Relaxed crystal structures

La2ZrO5 (R-3m), relaxed in r2SCAN:
{"group": "R-3m", "cell": {"a": 3.807, "c": 26.572}, "sites": [["La", "6c", 0, 0, 0.2266], ["Zr", "3a", 0, 0, 0], ["O", "3b", 0, 0, 0.5], ["O", "6c", 0, 0, 0.0829], ["O", "6c", 0, 0, 0.3575]]}

La2ZrO5 (R3m), relaxed in r2SCAN:
{"group": "R3m", "cell": {"a": 7.719, "c": 55.867}, "sites": [["La", "3a", 0, 0, 0.0258], ["La", "9b", 0.4963, 0.5037, 0.0246], ["Zr", "3a", 0, 0, 0.7502], ["La", "9b", 0.164, 0.836, 0.0834], ["La", "3a", 0, 0, 0.4715], ["Zr", "9b", 0.8339, 0.1661, 0.1389], ["Zr", "3a", 0, 0, 0.1955], ["La", "9b", 0.5007, 0.4993, 0.1936], ["La", "3a", 0, 0, 0.9144], ["Zr", "9b", 0.1782, 0.8218, 0.2497], ["La", "3a", 0, 0, 0.6386], ["La", "9b", 0.8378, 0.1622, 0.3017], ["O", "3a", 0, 0, 0.3311], ["O", "9b", 0.1685, 0.8315, 0.0371], ["O", "3a", 0, 0, 0.0689], ["O", "9b", 0.5306, 0.4694, 0.0643], ["O", "3a", 0, 0, 0.4294], ["O", "9b", 0.805, 0.195, 0.1018], ["O", "9b", 0.1375, 0.8625, 0.1297], ["O", "9b", 0.5306, 0.4694, 0.1474], ["O", "3a", 0, 0, 0.5131], ["O", "9b", 0.8649, 0.1351, 0.1757], ["O", "3a", 0, 0, 0.8723], ["O", "9b", 0.1385, 0.8615, 0.214], ["O", "9b", 0.4885, 0.5115, 0.238], ["O", "3a", 0, 0, 0.5963], ["O", "9b", 0.8634, 0.1366, 0.2593], ["O", "3a", 0, 0, 0.959], ["O", "9b", 0.1695, 0.8305, 0.2909], ["O", "9b", 0.4894, 0.5106, 0.333]]}

La2ZrO5 (Pbam), no spin, relaxed in r2SCAN:
{"group": "Pbam", "cell": {"a": 6.529, "b": 9.865, "c": 3.411}, "sites": [["Zr", "2a", 0, 0, 0], ["La", "4h", 0.0419, 0.3299, 0.5], ["O", "2c", 0, 0.5, 0], ["O", "4h", 0.1614, 0.0804, 0.5], ["O", "4g", 0.3453, 0.3115, 0]]}

La2ZrO5 (Pmmn), relaxed in r2SCAN:
{"group": "Pmmn", "origin": 2, "cell": {"a": 3.924, "b": 12.147, "c": 10.861}, "sites": [["La", "4e", 0.25, 0.9294, 0.6405], ["Zr", "4e", 0.25, 0.909, 0.1492], ["La", "2a", 0.25, 0.25, 0.1275], ["La", "2a", 0.25, 0.25, 0.6324], ["O", "4e", 0.25, 0.0999, 0.5027], ["O", "4e", 0.25, 0.0638, 0.2246], ["O", "4e", 0.25, 0.87, -0.0204], ["O", "4e", 0.25, 0.0962, 0.7866], ["O", "2b", 0.25, 0.75, 0.726], ["O", "2b", 0.25, 0.75, 0.2446]]}

La2ZrO5 (P21/m), relaxed in r2SCAN:
{"group": "P2_1/m", "cell": {"a": 6.757, "b": 3.943, "c": 9.437, "beta": 90.55}, "sites": [["La", "2e", 0.0953, 0.25, 0.3446], ["La", "2e", 0.7567, 0.25, 0.9807], ["Zr", "2e", 0.4399, 0.25, 0.6581], ["O", "2e", 0.0702, 0.25, 0.0987], ["O", "2e", 0.142, 0.25, 0.6021], ["O", "2e", 0.3927, 0.25, 0.8717], ["O", "2e", 0.5017, 0.25, 0.4016], ["O", "2e", 0.7383, 0.25, 0.7216]]}
